Relaxed structures from a DFT study of HCOOH adsorbed on amorphous Al2O3 with 7.2 OH per nm²

They can include metastable forms and reference structures, such as a clean host or a free molecule. Learned potentials proposed many of the starting structures, and made any amorphous part.

A slab (Al36CH16O63), relaxed in r2SCAN+rVV10 with the first 52 atoms held:
116
Lattice="10.3634 0 0 -0.0736 10.699 0 0 0 29" pbc="T T F"
H 0.559 4.656 5
H 9.607 0.713 5.199
H 5.632 10.403 5.731
O 0.467 5.129 5.829
O 9.748 10.666 5.761
H 9.216 6.821 6.071
O 5.081 10.394 6.52
H 5.85 3.325 6.611
H 1.074 0.032 6.696
O 8.667 6.339 6.703
O 9.895 2.857 6.856
O 7.309 9.059 6.923
O 7.394 1.112 7.008
O 5.21 2.731 7.013
O 2.407 3.369 7.13
Al 9.449 4.684 7.081
Al 1.776 5.05 7.104
O 2.843 6.349 7.106
Al 8.641 10.293 7.097
O 1.708 0.529 7.281
Al 1.059 2.227 7.485
Al 5.694 1.061 7.626
O 7.882 4.029 7.639
O 9.609 8.793 7.656
Al 8.473 2.212 7.85
Al 5.698 9.097 7.78
Al 8.071 7.673 7.858
O 3.776 9.044 8.201
Al 3.864 3.176 8.336
O 0.419 4.942 8.326
O 9.387 0.712 8.424
Al 3.141 7.388 8.432
O 4.031 1.361 8.509
O 6.329 7.542 8.528
Al 2.936 10.63 8.5
O 5.972 10.427 8.972
Al 6.879 4.149 9.114
O 0.801 2.328 9.245
O 5.134 4.168 9.174
Al 10.305 8.272 9.16
O 1.593 7.613 9.329
O 9.011 7.104 9.36
O 7.605 2.534 9.503
O 2.728 4.054 9.619
Al 0.226 0.58 9.739
O 4.096 6.629 9.674
Al 0.954 4.024 9.782
O 1.936 10.629 9.955
O 7.274 5.504 10.122
Al 5.875 6.843 10.183
O 9.971 9.604 10.252
Al 4.009 4.947 10.604
Al 5.903 10.108 10.645
Al 8.885 5.945 10.705
O 10.044 4.542 10.946
Al 8.025 1.807 11.079
Al 1.991 7.27 11.081
O 9.753 1.324 11.215
O 6.379 8.432 11.205
O 4.398 10.536 11.495
O 6.903 0.547 11.572
O 2.469 5.645 11.561
O 5.235 5.968 11.621
O 0.284 7.452 11.67
Al 2.565 10.383 11.681
O 4.512 3.562 11.771
Al 10.094 9.136 11.902
O 2.763 8.526 12.052
O 7.67 3.077 12.23
O 2.308 1.434 12.317
O 8.631 5.997 12.487
O 0.902 10.222 12.518
Al 0.435 1.205 12.69
Al 3.497 2.585 12.833
Al 6.024 3.344 12.775
Al 9.6 4.432 12.799
Al 7.066 8.44 12.895
Al 5.344 0.218 13.044
O 8.812 8.694 12.997
Al 2.255 5.354 13.301
Al 5.156 6.115 13.332
O 0.235 2.916 13.369
Al 9.942 7.032 13.441
O 5.079 1.905 13.502
O 0.54 5.501 13.537
H 1.225 3.276 13.642
O 2.551 3.707 13.784
O 6.61 9.962 13.775
O 9.477 0.864 13.949
O 6.008 4.675 13.926
O 3.5 6.539 13.87
O 6.478 7.129 13.888
Al 2.857 8.31 13.918
O 3.874 9.99 13.902
O 1.006 8.033 14.157
O 8.629 4.169 14.347
Al 7.541 5.614 14.543
Al 9.089 2.502 14.642
Al 8.08 10.572 14.593
H 3.886 10.019 14.877
O 8.935 6.793 14.953
H 0.897 8.225 15.098
O 7.633 1.535 15.274
H 8.68 7.629 15.394
H 6.8 1.85 15.628
O 3.019 8.57 15.688
O 8.497 9.418 15.816
H 0.408 3.239 16.225
H 3.316 7.839 16.228
O 9.932 2.768 16.275
O 6.996 5.516 16.302
H 8.813 9.699 16.674
H 9.26 3.406 16.79
C 7.394 4.977 17.376
O 8.288 4.129 17.544
H 6.853 5.306 18.277

A slab (Al36CH16O63), relaxed in r2SCAN+rVV10 with the first 52 atoms held:
116
Lattice="10.3634 0 0 -0.0736 10.699 0 0 0 29" pbc="T T F"
H 0.559 4.656 5
H 9.607 0.713 5.199
H 5.632 10.403 5.731
O 0.467 5.129 5.829
O 9.748 10.666 5.761
H 9.216 6.821 6.071
O 5.081 10.394 6.52
H 5.85 3.325 6.611
H 1.074 0.032 6.696
O 8.667 6.339 6.703
O 9.895 2.857 6.856
O 7.309 9.059 6.923
O 7.394 1.112 7.008
O 5.21 2.731 7.013
O 2.407 3.369 7.13
Al 9.449 4.684 7.081
Al 1.776 5.05 7.104
O 2.843 6.349 7.106
Al 8.641 10.293 7.097
O 1.708 0.529 7.281
Al 1.059 2.227 7.485
Al 5.694 1.061 7.626
O 7.882 4.029 7.639
O 9.609 8.793 7.656
Al 8.473 2.212 7.85
Al 5.698 9.097 7.78
Al 8.071 7.673 7.858
O 3.776 9.044 8.201
Al 3.864 3.176 8.336
O 0.419 4.942 8.326
O 9.387 0.712 8.424
Al 3.141 7.388 8.432
O 4.031 1.361 8.509
O 6.329 7.542 8.528
Al 2.936 10.63 8.5
O 5.972 10.427 8.972
Al 6.879 4.149 9.114
O 0.801 2.328 9.245
O 5.134 4.168 9.174
Al 10.305 8.272 9.16
O 1.593 7.613 9.329
O 9.011 7.104 9.36
O 7.605 2.534 9.503
O 2.728 4.054 9.619
Al 0.226 0.58 9.739
O 4.096 6.629 9.674
Al 0.954 4.024 9.782
O 1.936 10.629 9.955
O 7.274 5.504 10.122
Al 5.875 6.843 10.183
O 9.971 9.604 10.252
Al 4.009 4.947 10.604
Al 5.902 10.123 10.644
Al 8.884 5.939 10.718
O 10.044 4.544 10.952
Al 8.036 1.82 11.085
Al 2 7.264 11.073
O 9.757 1.324 11.216
O 6.377 8.443 11.198
O 4.397 10.532 11.498
O 6.898 0.568 11.573
O 2.476 5.645 11.565
O 5.232 5.978 11.619
O 0.273 7.424 11.647
O 4.53 3.552 11.749
Al 2.56 10.393 11.682
Al 10.097 9.127 11.896
O 2.749 8.53 12.046
O 7.694 3.126 12.203
O 2.316 1.425 12.328
O 8.604 5.94 12.541
O 0.891 10.22 12.528
Al 0.414 1.2 12.715
Al 3.507 2.588 12.826
Al 6.037 3.326 12.755
Al 9.601 4.354 12.812
Al 7.065 8.463 12.879
Al 5.344 0.223 13.042
O 8.816 8.619 12.958
Al 2.264 5.346 13.307
Al 5.146 6.12 13.325
O 0.275 2.908 13.36
Al 9.971 7.012 13.397
O 5.089 1.905 13.49
O 0.54 5.485 13.529
H 1.217 3.256 13.653
O 2.623 3.73 13.789
O 6.617 9.968 13.77
O 9.431 0.892 13.941
O 6.03 4.681 13.883
O 3.502 6.555 13.871
O 6.494 7.13 13.863
Al 2.859 8.317 13.911
O 3.887 9.977 13.905
O 1.004 8.023 14.13
Al 7.574 5.603 14.345
O 8.671 4.148 14.399
Al 8.045 10.634 14.62
Al 9.18 2.497 14.861
H 3.883 10.032 14.877
O 8.963 6.83 14.961
H 0.89 8.271 15.056
O 7.606 1.544 15.317
H 8.671 7.726 15.284
O 2.977 8.584 15.684
H 6.851 1.821 15.835
O 8.473 9.395 15.774
O 7.064 5.419 16.236
H 3.198 7.837 16.239
O 10.055 2.457 16.34
H 9.266 6.118 16.254
H 0.347 3.122 16.546
H 9.024 9.656 16.515
C 7.843 5.357 17.196
O 9.083 5.701 17.184
H 7.489 4.987 18.162

A slab (Al36CH16O63), relaxed in r2SCAN+rVV10 with the first 52 atoms held:
116
Lattice="10.3634 0 0 -0.0736 10.699 0 0 0 29" pbc="T T F"
H 0.559 4.656 5
H 9.607 0.713 5.199
H 5.632 10.403 5.731
O 0.467 5.129 5.829
O 9.748 10.666 5.761
H 9.216 6.821 6.071
O 5.081 10.394 6.52
H 5.85 3.325 6.611
H 1.074 0.032 6.696
O 8.667 6.339 6.703
O 9.895 2.857 6.856
O 7.309 9.059 6.923
O 7.394 1.112 7.008
O 5.21 2.731 7.013
O 2.407 3.369 7.13
Al 9.449 4.684 7.081
Al 1.776 5.05 7.104
O 2.843 6.349 7.106
Al 8.641 10.293 7.097
O 1.708 0.529 7.281
Al 1.059 2.227 7.485
Al 5.694 1.061 7.626
O 7.882 4.029 7.639
O 9.609 8.793 7.656
Al 8.473 2.212 7.85
Al 5.698 9.097 7.78
Al 8.071 7.673 7.858
O 3.776 9.044 8.201
Al 3.864 3.176 8.336
O 0.419 4.942 8.326
O 9.387 0.712 8.424
Al 3.141 7.388 8.432
O 4.031 1.361 8.509
O 6.329 7.542 8.528
Al 2.936 10.63 8.5
O 5.972 10.427 8.972
Al 6.879 4.149 9.114
O 0.801 2.328 9.245
O 5.134 4.168 9.174
Al 10.305 8.272 9.16
O 1.593 7.613 9.329
O 9.011 7.104 9.36
O 7.605 2.534 9.503
O 2.728 4.054 9.619
Al 0.226 0.58 9.739
O 4.096 6.629 9.674
Al 0.954 4.024 9.782
O 1.936 10.629 9.955
O 7.274 5.504 10.122
Al 5.875 6.843 10.183
O 9.971 9.604 10.252
Al 4.009 4.947 10.604
Al 8.883 5.934 10.692
Al 5.938 10.133 10.654
O 10.056 4.556 10.962
Al 8.058 1.797 11.071
Al 1.976 7.271 11.082
O 9.796 1.356 11.217
O 6.348 8.419 11.173
O 7.113 0.421 11.508
O 4.432 10.541 11.518
O 2.447 5.642 11.555
O 5.233 5.951 11.611
O 0.264 7.464 11.704
Al 2.56 10.383 11.73
O 4.49 3.569 11.789
Al 10.051 9.164 11.9
O 2.757 8.503 12.063
O 7.601 3.057 12.202
O 2.275 1.451 12.28
O 8.612 5.954 12.499
O 0.873 10.213 12.549
Al 0.417 1.204 12.729
Al 3.445 2.598 12.825
Al 5.987 3.299 12.792
Al 9.692 4.396 12.81
Al 7.016 8.513 12.839
O 8.768 8.67 12.976
Al 5.126 0.176 13.167
Al 2.25 5.353 13.295
Al 5.116 6.117 13.309
O 0.259 2.915 13.393
O 5.007 1.893 13.516
Al 9.952 7.074 13.465
O 0.539 5.538 13.553
H 1.233 3.252 13.708
O 2.558 3.73 13.8
O 6.468 7.141 13.782
O 6.463 9.965 13.772
O 3.506 10.138 13.823
O 9.37 0.896 13.919
O 6.038 4.701 13.912
O 3.483 6.532 13.857
Al 2.833 8.324 13.938
Al 7.623 5.655 14.067
O 0.988 8.051 14.241
O 8.637 4.178 14.317
H 3.02 10.653 14.539
Al 7.949 10.642 14.569
Al 9.068 2.515 14.732
O 8.832 6.772 14.934
O 7.509 1.586 15.22
H 0.917 8.103 15.202
H 8.525 7.62 15.321
O 1.992 0.764 15.381
O 3.177 8.441 15.678
H 6.797 1.844 15.805
O 8.353 9.456 15.769
H 3.395 7.616 16.113
O 9.909 2.585 16.281
C 1.593 0.157 16.379
H 0.068 3.371 16.452
H 8.956 9.719 16.47
H 0.157 1.422 16.746
H 2.029 9.942 16.711
O 0.572 0.502 17.097

A slab (Al36CH16O63), relaxed in r2SCAN+rVV10 with the first 52 atoms held:
116
Lattice="10.3634 0 0 -0.0736 10.699 0 0 0 29" pbc="T T F"
H 0.559 4.656 5
H 9.607 0.713 5.199
H 5.632 10.403 5.731
O 0.467 5.129 5.829
O 9.748 10.666 5.761
H 9.216 6.821 6.071
O 5.081 10.394 6.52
H 5.85 3.325 6.611
H 1.074 0.032 6.696
O 8.667 6.339 6.703
O 9.895 2.857 6.856
O 7.309 9.059 6.923
O 7.394 1.112 7.008
O 5.21 2.731 7.013
O 2.407 3.369 7.13
Al 9.449 4.684 7.081
Al 1.776 5.05 7.104
O 2.843 6.349 7.106
Al 8.641 10.293 7.097
O 1.708 0.529 7.281
Al 1.059 2.227 7.485
Al 5.694 1.061 7.626
O 7.882 4.029 7.639
O 9.609 8.793 7.656
Al 8.473 2.212 7.85
Al 5.698 9.097 7.78
Al 8.071 7.673 7.858
O 3.776 9.044 8.201
Al 3.864 3.176 8.336
O 0.419 4.942 8.326
O 9.387 0.712 8.424
Al 3.141 7.388 8.432
O 4.031 1.361 8.509
O 6.329 7.542 8.528
Al 2.936 10.63 8.5
O 5.972 10.427 8.972
Al 6.879 4.149 9.114
O 0.801 2.328 9.245
O 5.134 4.168 9.174
Al 10.305 8.272 9.16
O 1.593 7.613 9.329
O 9.011 7.104 9.36
O 7.605 2.534 9.503
O 2.728 4.054 9.619
Al 0.226 0.58 9.739
O 4.096 6.629 9.674
Al 0.954 4.024 9.782
O 1.936 10.629 9.955
O 7.274 5.504 10.122
Al 5.875 6.843 10.183
O 9.971 9.604 10.252
Al 4.009 4.947 10.604
Al 5.926 10.114 10.649
Al 8.88 5.945 10.703
O 10.041 4.55 10.943
Al 8.046 1.808 11.072
Al 1.984 7.276 11.089
O 9.771 1.325 11.215
O 6.388 8.42 11.187
O 4.412 10.528 11.496
O 6.952 0.536 11.56
O 2.464 5.649 11.56
O 5.235 5.966 11.623
O 0.272 7.484 11.702
Al 2.573 10.379 11.68
O 4.533 3.552 11.758
Al 10.078 9.168 11.911
O 2.772 8.521 12.057
O 7.697 3.075 12.237
O 2.325 1.437 12.304
O 8.643 6.024 12.488
O 0.919 10.223 12.511
Al 0.468 1.212 12.684
Al 3.507 2.593 12.83
Al 6.038 3.336 12.766
Al 9.602 4.433 12.8
Al 7.039 8.423 12.879
O 8.769 8.843 13.034
Al 5.294 0.2 13.066
O 0.233 2.922 13.341
Al 2.27 5.341 13.305
Al 5.155 6.097 13.336
O 5.089 1.9 13.502
O 0.554 5.494 13.529
Al 9.984 7.015 13.454
H 1.174 3.272 13.664
O 6.537 9.921 13.749
O 2.59 3.713 13.782
O 9.535 0.847 13.947
O 6.024 4.662 13.923
O 3.503 6.538 13.868
O 6.481 7.113 13.883
Al 2.859 8.307 13.925
O 3.796 10.031 13.907
O 1.007 8.043 14.179
O 8.641 4.168 14.357
Al 8.126 10.469 14.426
Al 7.552 5.616 14.542
Al 9.038 2.467 14.608
O 8.941 6.819 14.93
H 3.799 10.077 14.881
O 7.57 1.454 15.108
H 0.888 8.244 15.117
H 6.669 1.743 15.269
H 8.696 7.666 15.361
O 3.063 8.561 15.688
O 8.529 9.428 15.772
H 3.266 7.806 16.238
O 9.828 2.734 16.25
O 7.018 5.548 16.304
H 8.03 9.511 16.585
H 9.276 3.486 16.752
H 9.96 1.996 16.853
C 7.506 5.108 17.387
O 8.463 4.333 17.555
H 6.995 5.466 18.295

A slab (Al36H14O61), relaxed in r2SCAN+rVV10 with the first 52 atoms held:
111
Lattice="10.3634 0 0 -0.0736 10.699 0 0 0 29" pbc="T T F"
H 0.559 4.656 5
H 9.607 0.713 5.199
H 5.632 10.403 5.731
O 0.467 5.129 5.829
O 9.748 10.666 5.761
H 9.216 6.821 6.071
O 5.081 10.394 6.52
H 5.85 3.325 6.611
H 1.074 0.032 6.696
O 8.667 6.339 6.703
O 9.895 2.857 6.856
O 7.309 9.059 6.923
O 7.394 1.112 7.008
O 5.21 2.731 7.013
O 2.407 3.369 7.13
Al 9.449 4.684 7.081
Al 1.776 5.05 7.104
O 2.843 6.349 7.106
Al 8.641 10.293 7.097
O 1.708 0.529 7.281
Al 1.059 2.227 7.485
Al 5.694 1.061 7.626
O 7.882 4.029 7.639
O 9.609 8.793 7.656
Al 8.473 2.212 7.85
Al 5.698 9.097 7.78
Al 8.071 7.673 7.858
O 3.776 9.044 8.201
Al 3.864 3.176 8.336
O 0.419 4.942 8.326
O 9.387 0.712 8.424
Al 3.141 7.388 8.432
O 4.031 1.361 8.509
O 6.329 7.542 8.528
Al 2.936 10.63 8.5
O 5.972 10.427 8.972
Al 6.879 4.149 9.114
O 0.801 2.328 9.245
O 5.134 4.168 9.174
Al 10.305 8.272 9.16
O 1.593 7.613 9.329
O 9.011 7.104 9.36
O 7.605 2.534 9.503
O 2.728 4.054 9.619
Al 0.226 0.58 9.739
O 4.096 6.629 9.674
Al 0.954 4.024 9.782
O 1.936 10.629 9.955
O 7.274 5.504 10.122
Al 5.875 6.843 10.183
O 9.971 9.604 10.252
Al 4.009 4.947 10.604
Al 5.887 10.123 10.642
Al 8.892 5.933 10.7
O 10.054 4.546 10.953
Al 8.015 1.817 11.088
Al 1.987 7.267 11.083
O 9.744 1.329 11.209
O 6.37 8.448 11.191
O 4.387 10.533 11.501
O 6.891 0.552 11.575
O 2.475 5.649 11.569
O 5.234 5.971 11.621
O 0.266 7.422 11.664
Al 2.55 10.395 11.689
O 4.511 3.569 11.771
Al 10.091 9.123 11.897
O 2.733 8.532 12.064
O 7.631 3.123 12.179
O 2.305 1.427 12.322
O 8.611 5.926 12.51
O 0.876 10.224 12.533
Al 0.395 1.204 12.711
Al 3.49 2.587 12.831
Al 6.011 3.331 12.783
Al 9.671 4.359 12.808
Al 7.059 8.504 12.871
Al 5.336 0.231 13.047
O 8.811 8.617 12.961
O 0.299 2.912 13.344
Al 2.265 5.353 13.312
Al 5.128 6.138 13.325
O 5.067 1.91 13.497
O 0.545 5.51 13.533
Al 9.956 7.037 13.46
H 1.245 3.249 13.659
O 2.619 3.736 13.799
O 6.487 7.143 13.806
O 6.611 9.987 13.785
O 9.391 0.918 13.917
O 6.045 4.713 13.918
O 3.491 6.564 13.88
Al 2.844 8.331 13.933
O 3.875 9.989 13.909
Al 7.641 5.626 14.094
O 0.981 8.04 14.176
O 8.654 4.135 14.342
Al 8.036 10.652 14.649
Al 9.164 2.508 14.858
O 8.853 6.739 14.942
H 3.88 10.056 14.881
H 0.847 8.337 15.084
O 7.597 1.562 15.348
H 8.567 7.584 15.346
O 3.002 8.606 15.693
O 8.475 9.419 15.79
H 6.986 1.776 16.052
O 10.106 2.451 16.29
H 3.082 7.859 16.285
H 0.317 3.173 16.538
H 8.98 9.67 16.565
